Relaxed structures from a DFT study of Ga on Si's site in SiC (P63mc)

They can include metastable forms and reference structures, such as a clean host or a free molecule. Learned potentials proposed many of the starting structures, and made any amorphous part.

A periodic cell (C200GaSi199, charge -1), relaxed in HSE06:
400
Lattice="15.3638 0 0 -7.6819 13.3055 0 0 0 20.1123" pbc="T T T"
Si 0 0.001 0.001
Si 3.072 -0.001 -0.002
Si 6.145 0 -0.001
Si 9.218 0 -0.001
Si 12.291 -0.001 -0.002
Si -1.536 2.662 0.001
Si 1.536 2.662 0.001
Si 4.61 2.662 -0.002
Si 7.682 2.662 -0.001
Si -3.073 5.322 0.001
Si 0 5.322 0.001
Si 3.072 5.322 0.001
Si 6.145 5.323 0
Si 9.218 5.323 0
Si -4.61 7.983 0
Si 1.537 7.984 -0.002
Si 4.609 7.983 0
Si 7.682 7.984 0
Si -6.146 10.645 0
Si -3.074 10.644 -0.001
Si 0 10.644 -0.001
Si 3.073 10.644 -0.001
Si 6.145 10.645 0
C 0 0 1.885
C 6.146 0 1.883
C 9.218 0 1.883
C -1.538 2.661 1.884
C 1.537 2.661 1.884
C 4.611 2.662 1.88
C 7.682 2.662 1.883
C 10.752 2.662 1.88
C -3.073 5.322 1.885
C 0 5.324 1.884
C 3.072 5.322 1.885
C 6.145 5.323 1.885
C 9.218 5.323 1.885
C -4.61 7.984 1.885
C -1.539 7.985 1.88
C 1.538 7.985 1.88
C 4.609 7.984 1.885
C 7.682 7.984 1.885
C -6.146 10.645 1.885
C -3.073 10.644 1.883
C 0 10.645 1.883
C 3.073 10.644 1.883
C 6.145 10.645 1.885
C -4.609 13.303 1.88
C 4.608 13.303 1.88
Si 0 1.776 2.521
Si 3.076 1.772 2.51
Si 6.145 1.775 2.513
Si 9.218 1.775 2.513
Si 12.287 1.772 2.51
Si -1.536 4.435 2.521
Si 1.535 4.435 2.521
Si 4.608 4.435 2.516
Si 7.682 4.435 2.515
Si 10.755 4.435 2.516
Si -3.072 7.096 2.516
Si 0 7.101 2.51
Si 3.072 7.096 2.516
Si 6.145 7.096 2.516
Si 9.218 7.096 2.516
Si -4.609 9.758 2.515
Si -1.537 9.758 2.513
Si 1.536 9.758 2.513
Si 4.609 9.758 2.515
Si 7.682 9.758 2.516
Si -6.146 12.42 2.516
Si -3.073 12.418 2.513
Si 0 12.419 2.513
Si 3.073 12.418 2.513
Si 6.145 12.42 2.516
C 0 1.775 4.407
C 3.083 1.768 4.388
C 6.148 1.774 4.403
C 9.215 1.774 4.403
C 12.28 1.768 4.388
C -1.536 4.435 4.407
C 1.535 4.435 4.406
C 4.609 4.435 4.406
C 7.682 4.436 4.406
C 10.754 4.435 4.406
C -3.073 7.097 4.406
C 0 7.109 4.388
C 3.072 7.097 4.406
C 6.145 7.097 4.406
C 9.218 7.097 4.406
C -4.61 9.758 4.406
C -1.537 9.76 4.403
C 1.537 9.76 4.403
C 4.609 9.758 4.406
C 7.682 9.758 4.406
C -6.145 12.419 4.406
C -3.071 12.417 4.403
C 0 12.419 4.403
C 3.071 12.417 4.403
C 6.145 12.419 4.406
Si 0 0.006 5.032
Si 3.075 0.001 5.028
Si 6.146 0 5.026
Si 9.218 0 5.026
Si 12.288 0.001 5.028
Si 1.549 2.654 5.035
Si 4.61 2.659 5.028
Si 7.682 2.66 5.028
Si 10.753 2.659 5.028
Si 13.814 2.654 5.035
Si -3.068 5.32 5.032
Si 0 5.337 5.035
Si 3.068 5.32 5.032
Si 6.144 5.321 5.029
Si 9.219 5.321 5.029
Si -4.608 7.983 5.029
Si -1.535 7.986 5.028
Si 1.534 7.986 5.028
Si 4.607 7.983 5.029
Si 7.682 7.984 5.028
Si -6.146 10.647 5.029
Si -3.072 10.645 5.028
Si 0 10.645 5.026
Si 3.072 10.645 5.028
Si 6.145 10.647 5.029
C 0 0.002 6.915
C 6.148 -0.001 6.912
C 9.216 -0.001 6.912
C 1.627 2.609 6.877
C 13.736 2.609 6.877
C 4.629 2.661 6.913
C 7.682 2.662 6.913
C 10.735 2.661 6.913
C -3.072 5.322 6.915
C 3.071 5.322 6.915
C 6.146 5.323 6.914
C 9.217 5.323 6.914
C 0 5.428 6.877
C -4.61 7.984 6.914
C -1.546 8.001 6.913
C 1.545 8.001 6.913
C 4.61 7.984 6.914
C 7.682 7.984 6.914
C -6.146 10.644 6.914
C -3.073 10.645 6.913
C 0 10.647 6.912
C 3.073 10.645 6.913
C 6.146 10.644 6.914
C -4.599 13.289 6.913
C 4.599 13.289 6.913
Si 1.551 0.891 7.533
Si 4.61 0.887 7.539
Si 7.682 0.887 7.54
Si 10.753 0.887 7.539
Si 13.813 0.891 7.533
Ga 0 3.548 7.546
Si 3.076 3.534 7.533
Si 6.149 3.547 7.541
Si 9.214 3.547 7.541
Si 12.287 3.534 7.533
Si -1.526 6.22 7.533
Si 1.526 6.22 7.533
Si 4.604 6.207 7.541
Si 7.682 6.209 7.542
Si 10.76 6.207 7.541
Si -3.074 8.875 7.541
Si 0 8.872 7.539
Si 3.073 8.875 7.541
Si 6.145 8.871 7.542
Si 9.218 8.871 7.542
Si -4.606 11.529 7.541
Si -1.537 11.532 7.54
Si 1.536 11.532 7.54
Si 4.606 11.529 7.541
Si 7.682 11.538 7.541
C 1.538 0.889 9.434
C 4.61 0.887 9.434
C 7.682 0.887 9.434
C 10.754 0.887 9.434
C 13.826 0.889 9.434
C 3.072 3.546 9.434
C 6.146 3.548 9.435
C 9.217 3.548 9.435
C 12.291 3.546 9.434
C -1.534 6.21 9.434
C 1.534 6.21 9.434
C 4.609 6.209 9.435
C 7.682 6.21 9.435
C 10.755 6.209 9.435
C -3.073 8.871 9.435
C 0 8.872 9.434
C 3.073 8.871 9.435
C 6.145 8.871 9.435
C 9.218 8.871 9.435
C -4.609 11.531 9.435
C -1.537 11.532 9.434
C 1.536 11.532 9.434
C 4.608 11.531 9.435
C 7.682 11.532 9.435
C 0 3.548 9.55
Si 0 0.007 10.049
Si -3.068 5.319 10.049
Si 3.067 5.319 10.049
Si 3.069 0.004 10.053
Si 6.144 0.001 10.053
Si 9.219 0.001 10.053
Si 12.294 0.004 10.053
Si -1.529 2.666 10.069
Si 1.528 2.666 10.069
Si 4.604 2.663 10.053
Si 7.682 2.662 10.054
Si 10.759 2.663 10.053
Si 0 5.313 10.069
Si 6.144 5.322 10.053
Si 9.219 5.322 10.053
Si -4.608 7.983 10.053
Si -1.535 7.979 10.053
Si 1.535 7.979 10.053
Si 4.608 7.983 10.053
Si 7.682 7.984 10.054
Si -6.146 10.646 10.053
Si -3.074 10.644 10.054
Si 0 10.643 10.053
Si 3.073 10.644 10.054
Si 6.146 10.646 10.053
C 0 0.001 11.941
C 3.074 0 11.943
C 6.146 0 11.942
C 9.218 0 11.942
C 12.289 0 11.943
C 4.61 2.66 11.943
C 7.682 2.661 11.942
C 10.753 2.66 11.943
C -3.072 5.322 11.941
C 3.072 5.322 11.941
C 6.145 5.322 11.942
C 9.218 5.322 11.942
C -4.609 7.984 11.942
C -1.536 7.985 11.943
C 1.536 7.985 11.943
C 4.609 7.984 11.942
C 7.682 7.984 11.942
C -6.146 10.645 11.942
C -3.073 10.645 11.942
C 0 10.645 11.942
C 3.072 10.645 11.942
C 6.145 10.645 11.942
C 1.546 2.655 11.962
C 13.817 2.655 11.962
C 0 5.334 11.962
Si 0 1.776 12.573
Si 3.075 1.773 12.577
Si 6.145 1.775 12.569
Si 9.218 1.775 12.569
Si 12.288 1.773 12.577
Si -1.535 4.435 12.573
Si 1.535 4.435 12.573
Si 4.607 4.435 12.568
Si 7.682 4.435 12.569
Si 10.756 4.435 12.568
Si -3.072 7.095 12.568
Si 0 7.099 12.577
Si 3.071 7.095 12.568
Si 6.145 7.096 12.568
Si 9.219 7.096 12.568
Si -4.609 9.758 12.569
Si -1.537 9.757 12.569
Si 1.536 9.757 12.569
Si 4.609 9.758 12.569
Si 7.682 9.758 12.568
Si -6.146 12.421 12.568
Si -3.074 12.419 12.569
Si 0 12.419 12.569
Si 3.073 12.419 12.569
Si 6.146 12.421 12.568
C 0 1.773 14.468
C 3.076 1.772 14.469
C 6.146 1.774 14.463
C 9.217 1.774 14.463
C 12.287 1.772 14.47
C -1.538 4.436 14.468
C 1.537 4.436 14.468
C 4.609 4.435 14.463
C 7.682 4.435 14.462
C 10.754 4.435 14.463
C -3.073 7.097 14.463
C 0 7.101 14.469
C 3.072 7.097 14.463
C 6.145 7.097 14.462
C 9.218 7.097 14.462
C -4.609 9.758 14.462
C -1.537 9.758 14.463
C 1.536 9.758 14.463
C 4.609 9.758 14.462
C 7.682 9.758 14.462
C -6.146 12.419 14.463
C -3.073 12.418 14.463
C 0 12.419 14.462
C 3.072 12.418 14.463
C 6.145 12.419 14.463
Si 0 0 15.084
Si 3.073 -0.001 15.085
Si 6.145 0 15.082
Si 9.218 0 15.082
Si 12.29 -0.001 15.085
Si -1.538 2.661 15.084
Si 1.537 2.661 15.084
Si 4.61 2.661 15.085
Si 7.682 2.661 15.082
Si 10.753 2.661 15.085
Si -3.073 5.322 15.084
Si 0 5.323 15.084
Si 3.072 5.322 15.084
Si 6.145 5.322 15.082
Si 9.218 5.322 15.082
Si -4.609 7.983 15.082
Si -1.537 7.985 15.085
Si 1.536 7.985 15.085
Si 4.609 7.983 15.082
Si 7.682 7.984 15.082
Si -6.146 10.645 15.082
Si -3.073 10.645 15.082
Si 0 10.645 15.082
Si 3.072 10.645 15.082
Si 6.145 10.645 15.082
C 0 -0.001 16.97
C 3.072 -0.001 16.971
C 6.145 0 16.969
C 9.218 0 16.969
C 12.291 -0.001 16.971
C -1.537 2.661 16.971
C 1.536 2.661 16.971
C 4.61 2.662 16.971
C 7.682 2.662 16.969
C 10.753 2.662 16.971
C -3.074 5.323 16.97
C 0 5.323 16.971
C 3.073 5.323 16.97
C 6.145 5.323 16.969
C 9.218 5.323 16.969
C -4.61 7.984 16.969
C -1.538 7.984 16.971
C 1.537 7.984 16.971
C 4.609 7.984 16.969
C 7.682 7.984 16.969
C -6.146 10.644 16.969
C -3.073 10.645 16.969
C 0 10.645 16.969
C 3.073 10.645 16.969
C 6.146 10.644 16.969
Si 1.536 0.887 17.599
Si 4.609 0.887 17.598
Si 7.682 0.887 17.598
Si 10.754 0.887 17.598
Si 13.827 0.887 17.599
Si 0 3.548 17.599
Si 3.072 3.549 17.599
Si 6.146 3.549 17.598
Si 9.218 3.549 17.598
Si 12.291 3.549 17.599
Si -1.537 6.209 17.599
Si 1.536 6.209 17.599
Si 4.609 6.21 17.599
Si 7.682 6.21 17.598
Si 10.754 6.21 17.599
Si -3.074 8.871 17.598
Si 0 8.871 17.598
Si 3.073 8.871 17.598
Si 6.145 8.871 17.598
Si 9.218 8.871 17.598
Si -4.61 11.531 17.598
Si -1.537 11.532 17.598
Si 1.536 11.532 17.598
Si 4.609 11.531 17.598
Si 7.682 11.532 17.599
C 1.536 0.887 19.49
C 4.609 0.887 19.489
C 7.682 0.888 19.489
C 10.754 0.887 19.489
C 13.827 0.887 19.49
C 0 3.548 19.49
C 3.073 3.549 19.49
C 6.146 3.549 19.488
C 9.217 3.549 19.488
C 12.291 3.549 19.49
C -1.537 6.21 19.49
C 1.536 6.21 19.49
C 4.609 6.21 19.49
C 7.682 6.21 19.49
C 10.754 6.21 19.49
C -3.074 8.871 19.488
C 0 8.871 19.489
C 3.074 8.871 19.488
C 6.146 8.87 19.49
C 9.218 8.87 19.49
C -4.61 11.53 19.488
C -1.537 11.532 19.489
C 1.536 11.532 19.489
C 4.609 11.53 19.488
C 7.682 11.531 19.49
Si 10.754 2.662 20.11
Si -1.538 7.984 20.11

A periodic cell (C200GaSi199, charge -1), relaxed in DD-r2SCAN (15.1% exact exchange):
400
Lattice="15.3472 0 0 -7.6736 13.291 0 0 0 20.0951" pbc="T T T"
Si -0.001 0.001 0.002
Si 3.069 -0.001 -0.001
Si 6.138 0.001 -0.001
Si 9.208 0.001 -0.001
Si 12.278 -0.001 -0.001
Si -1.535 2.659 0.003
Si 1.534 2.659 0.003
Si 4.604 2.659 -0.001
Si 7.673 2.659 -0.001
Si 10.742 2.659 -0.001
Si -3.07 5.317 0.002
Si -0.001 5.316 0.003
Si 3.069 5.317 0.002
Si 6.138 5.317 0.001
Si 9.208 5.317 0.001
Si -4.605 7.975 0.001
Si -1.536 7.975 -0.001
Si 1.535 7.975 -0.001
Si 4.604 7.975 0.001
Si 7.673 7.975 0.001
Si -6.14 10.633 0.001
Si -3.071 10.633 -0.001
Si -0.001 10.633 -0.001
Si 3.069 10.633 0
Si 6.138 10.633 0.001
C -0.001 0.001 1.884
C 6.139 0 1.881
C 9.208 0 1.881
C -1.536 2.658 1.883
C 1.535 2.658 1.883
C 4.606 2.659 1.879
C 7.673 2.659 1.882
C 10.74 2.659 1.879
C -3.07 5.317 1.884
C -0.001 5.318 1.883
C 3.069 5.317 1.884
C 6.138 5.317 1.884
C 9.208 5.317 1.884
C -4.605 7.975 1.884
C -1.537 7.977 1.879
C 1.536 7.977 1.879
C 4.604 7.975 1.884
C 7.673 7.975 1.884
C -6.139 10.633 1.884
C -3.07 10.633 1.882
C -0.001 10.634 1.881
C 3.069 10.633 1.882
C 6.138 10.633 1.884
C -4.604 13.289 1.879
C 4.603 13.289 1.879
Si -0.001 1.774 2.52
Si 3.072 1.771 2.509
Si 6.138 1.773 2.512
Si 9.208 1.773 2.512
Si 12.274 1.77 2.509
Si -1.534 4.43 2.52
Si 1.533 4.43 2.52
Si 4.603 4.43 2.514
Si 7.673 4.431 2.514
Si 10.744 4.43 2.514
Si -3.069 7.088 2.514
Si -0.001 7.093 2.509
Si 3.068 7.088 2.514
Si 6.138 7.089 2.514
Si 9.208 7.089 2.514
Si -4.605 9.747 2.514
Si -1.536 9.747 2.512
Si 1.534 9.747 2.512
Si 4.604 9.747 2.514
Si 7.673 9.748 2.514
Si -6.14 12.407 2.514
Si -3.07 12.405 2.512
Si -0.001 12.405 2.512
Si 3.069 12.405 2.512
Si 6.138 12.407 2.514
C -0.001 1.773 4.403
C 3.08 1.766 4.386
C 6.141 1.772 4.399
C 9.205 1.772 4.399
C 12.267 1.766 4.386
C -1.534 4.43 4.404
C 1.533 4.43 4.404
C 4.604 4.43 4.402
C 7.673 4.431 4.402
C 10.742 4.43 4.402
C -3.07 7.089 4.402
C 0 7.101 4.386
C 3.069 7.089 4.402
C 6.138 7.089 4.403
C 9.208 7.089 4.403
C -4.605 9.747 4.402
C -1.536 9.75 4.399
C 1.535 9.75 4.399
C 4.604 9.747 4.402
C 7.673 9.747 4.403
C -6.139 12.406 4.402
C -3.068 12.404 4.399
C -0.001 12.405 4.4
C 3.067 12.404 4.399
C 6.138 12.406 4.402
Si -0.001 0.006 5.028
Si 3.072 0.001 5.024
Si 6.139 0 5.022
Si 9.207 0 5.022
Si 12.274 0.001 5.024
Si 1.546 2.652 5.032
Si 4.605 2.656 5.024
Si 7.673 2.658 5.024
Si 10.742 2.656 5.024
Si 13.8 2.652 5.032
Si -3.065 5.314 5.028
Si 0 5.331 5.032
Si 3.064 5.314 5.028
Si 6.137 5.316 5.025
Si 9.209 5.316 5.025
Si -4.603 7.974 5.025
Si -1.533 7.977 5.024
Si 1.532 7.977 5.024
Si 4.602 7.974 5.025
Si 7.673 7.975 5.024
Si -6.139 10.635 5.025
Si -3.069 10.634 5.024
Si -0.001 10.634 5.022
Si 3.068 10.634 5.024
Si 6.138 10.635 5.025
C -0.001 0.002 6.909
C 6.141 -0.001 6.906
C 9.205 -0.001 6.906
C 1.624 2.607 6.872
C 13.722 2.607 6.872
C 4.623 2.658 6.907
C 7.673 2.659 6.907
C 10.723 2.658 6.907
C -3.069 5.316 6.909
C 3.068 5.316 6.909
C 6.139 5.317 6.908
C 9.207 5.317 6.908
C -0.001 5.42 6.872
C -4.606 7.975 6.908
C -1.544 7.992 6.907
C 1.543 7.992 6.907
C 4.605 7.975 6.908
C 7.673 7.975 6.908
C -6.14 10.632 6.908
C -3.07 10.633 6.907
C -0.001 10.636 6.906
C 3.069 10.633 6.907
C 6.139 10.632 6.908
C -4.595 13.275 6.907
C 4.594 13.275 6.907
Si 1.548 0.891 7.527
Si 4.605 0.886 7.533
Si 7.673 0.887 7.534
Si 10.741 0.886 7.533
Si 13.798 0.891 7.527
Ga 0 3.545 7.54
Si 3.072 3.53 7.527
Si 6.142 3.543 7.535
Si 9.204 3.543 7.535
Si 12.275 3.53 7.527
Si -1.524 6.212 7.527
Si 1.523 6.212 7.527
Si 4.598 6.2 7.535
Si 7.673 6.203 7.535
Si 10.748 6.2 7.535
Si -3.07 8.865 7.535
Si 0 8.862 7.533
Si 3.069 8.865 7.535
Si 6.138 8.861 7.535
Si 9.208 8.861 7.535
Si -4.601 11.517 7.535
Si -1.535 11.519 7.534
Si 1.534 11.519 7.534
Si 4.6 11.517 7.535
Si 7.673 11.526 7.535
C 1.536 0.888 9.426
C 4.604 0.886 9.426
C 7.673 0.886 9.426
C 10.742 0.886 9.426
C 13.81 0.888 9.426
C 3.068 3.542 9.426
C 6.139 3.544 9.427
C 9.207 3.544 9.427
C 12.278 3.542 9.426
C -1.533 6.203 9.426
C 1.532 6.203 9.426
C 4.603 6.203 9.427
C 7.673 6.203 9.427
C 10.743 6.203 9.427
C -3.07 8.862 9.427
C -0.001 8.862 9.426
C 3.069 8.862 9.427
C 6.138 8.861 9.427
C 9.208 8.861 9.427
C -4.604 11.519 9.427
C -1.535 11.519 9.426
C 1.534 11.519 9.426
C 4.603 11.519 9.427
C 7.673 11.52 9.427
C -0.001 3.545 9.539
Si -0.001 0.007 10.04
Si 3.065 0.004 10.044
Si 6.137 0.001 10.045
Si 9.209 0.001 10.045
Si 12.281 0.004 10.044
Si 4.599 2.66 10.044
Si 7.673 2.659 10.046
Si 10.747 2.66 10.044
Si -3.064 5.314 10.04
Si 3.063 5.314 10.04
Si 6.137 5.316 10.045
Si 9.209 5.316 10.045
Si -4.604 7.974 10.045
Si -1.534 7.97 10.044
Si 1.533 7.97 10.044
Si 4.603 7.974 10.045
Si 7.673 7.975 10.045
Si -6.14 10.635 10.045
Si -3.071 10.633 10.046
Si -0.001 10.632 10.045
Si 3.069 10.633 10.046
Si 6.139 10.635 10.045
Si -1.526 2.664 10.06
Si 1.525 2.664 10.06
Si -0.001 5.307 10.06
C -0.001 0.001 11.931
C 3.07 0 11.933
C 6.139 0 11.931
C 9.207 0 11.931
C 12.276 0 11.933
C 4.605 2.658 11.933
C 7.673 2.658 11.932
C 10.741 2.658 11.933
C -3.069 5.316 11.931
C 3.068 5.316 11.931
C 6.138 5.317 11.931
C 9.208 5.317 11.931
C -4.604 7.975 11.931
C -1.535 7.977 11.933
C 1.534 7.977 11.933
C 4.603 7.975 11.931
C 7.673 7.975 11.931
C -6.139 10.634 11.931
C -3.07 10.633 11.932
C -0.001 10.634 11.931
C 3.069 10.633 11.932
C 6.138 10.634 11.931
C 1.544 2.653 11.951
C 13.802 2.653 11.951
C -0.001 5.328 11.951
Si -0.001 1.774 12.563
Si 3.071 1.771 12.566
Si 6.138 1.773 12.558
Si 9.208 1.773 12.558
Si 12.275 1.771 12.566
Si -1.534 4.43 12.563
Si 1.533 4.43 12.563
Si 4.602 4.43 12.558
Si 7.673 4.431 12.558
Si 10.744 4.43 12.558
Si -3.068 7.088 12.558
Si -0.001 7.091 12.566
Si 3.067 7.088 12.558
Si 6.138 7.089 12.558
Si 9.208 7.089 12.558
Si -4.605 9.747 12.558
Si -1.535 9.747 12.558
Si 1.534 9.747 12.558
Si 4.604 9.747 12.558
Si 7.673 9.748 12.558
Si -6.14 12.407 12.558
Si -3.071 12.405 12.558
Si -0.001 12.405 12.558
Si 3.069 12.405 12.558
Si 6.139 12.407 12.558
C 7.673 4.431 14.45
C 6.138 7.089 14.45
C 9.208 7.089 14.45
C -4.605 9.747 14.45
C 4.604 9.747 14.45
C 7.673 9.747 14.45
C -0.001 12.405 14.45
C -0.001 1.772 14.456
C 3.072 1.771 14.457
C 6.139 1.772 14.45
C 9.207 1.772 14.45
C 12.274 1.771 14.457
C -1.536 4.431 14.456
C 1.535 4.431 14.456
C 4.604 4.431 14.45
C 10.742 4.43 14.451
C -3.07 7.089 14.451
C -0.001 7.093 14.457
C 3.069 7.089 14.451
C -1.535 9.748 14.45
C 1.534 9.748 14.45
C -6.139 12.406 14.45
C -3.07 12.405 14.45
C 3.068 12.405 14.45
C 6.138 12.406 14.45
Si -0.001 0.001 15.071
Si 3.07 0 15.072
Si 6.138 0 15.07
Si 9.208 0 15.07
Si 12.276 0 15.072
Si -1.536 2.658 15.072
Si 1.535 2.658 15.072
Si 4.604 2.658 15.072
Si 7.673 2.658 15.07
Si 10.742 2.658 15.072
Si -3.07 5.317 15.071
Si -0.001 5.318 15.072
Si 3.069 5.317 15.071
Si 6.138 5.317 15.07
Si 9.208 5.317 15.07
Si -4.604 7.975 15.07
Si -1.535 7.976 15.072
Si 1.534 7.976 15.072
Si 4.603 7.975 15.07
Si 7.673 7.975 15.07
Si -6.139 10.634 15.07
Si -3.07 10.633 15.07
Si -0.001 10.633 15.07
Si 3.069 10.633 15.07
Si 6.138 10.634 15.07
C -0.001 0 16.956
C 3.069 -0.001 16.956
C 6.138 0 16.954
C 9.208 0 16.954
C 12.277 -0.001 16.956
C -1.536 2.658 16.957
C 1.534 2.658 16.957
C 4.604 2.659 16.956
C 7.673 2.659 16.954
C 10.742 2.659 16.956
C -3.071 5.317 16.956
C -0.001 5.317 16.957
C 3.07 5.317 16.956
C 6.138 5.317 16.955
C 9.208 5.317 16.955
C -4.605 7.975 16.955
C -1.536 7.976 16.956
C 1.535 7.976 16.956
C 4.604 7.975 16.955
C 7.673 7.975 16.955
C -6.14 10.633 16.955
C -3.07 10.633 16.954
C -0.001 10.633 16.954
C 3.069 10.633 16.954
C 6.139 10.633 16.955
Si 1.534 0.887 17.585
Si 4.604 0.887 17.583
Si 7.673 0.887 17.583
Si 10.742 0.886 17.583
Si 13.812 0.886 17.585
Si -0.001 3.545 17.585
Si 3.069 3.545 17.585
Si 6.139 3.545 17.583
Si 9.207 3.545 17.583
Si 12.277 3.545 17.585
Si -1.535 6.203 17.585
Si 1.534 6.203 17.585
Si 4.604 6.203 17.584
Si 7.673 6.203 17.583
Si 10.742 6.203 17.584
Si -3.071 8.861 17.583
Si -0.001 8.861 17.583
Si 3.07 8.861 17.583
Si 6.138 8.861 17.583
Si 9.208 8.861 17.583
Si -4.605 11.519 17.583
Si -1.535 11.519 17.583
Si 1.534 11.519 17.583
Si 4.604 11.519 17.583
Si 7.673 11.519 17.584
C 1.534 0.886 19.474
C 4.604 0.886 19.472
C 7.673 0.887 19.472
C 10.742 0.886 19.472
C 13.812 0.886 19.474
C -0.001 3.545 19.474
C 3.069 3.545 19.474
C 6.139 3.546 19.472
C 9.207 3.546 19.472
C 12.277 3.545 19.474
C -1.536 6.203 19.474
C 1.534 6.203 19.474
C 4.604 6.203 19.474
C 7.673 6.203 19.473
C 10.742 6.203 19.474
C -3.071 8.861 19.472
C -0.001 8.861 19.472
C 3.07 8.861 19.472
C 6.139 8.861 19.473
C 9.207 8.861 19.473
C -4.605 11.518 19.472
C -1.536 11.519 19.472
C 1.534 11.519 19.472
C 4.604 11.518 19.472
C 7.673 11.519 19.474
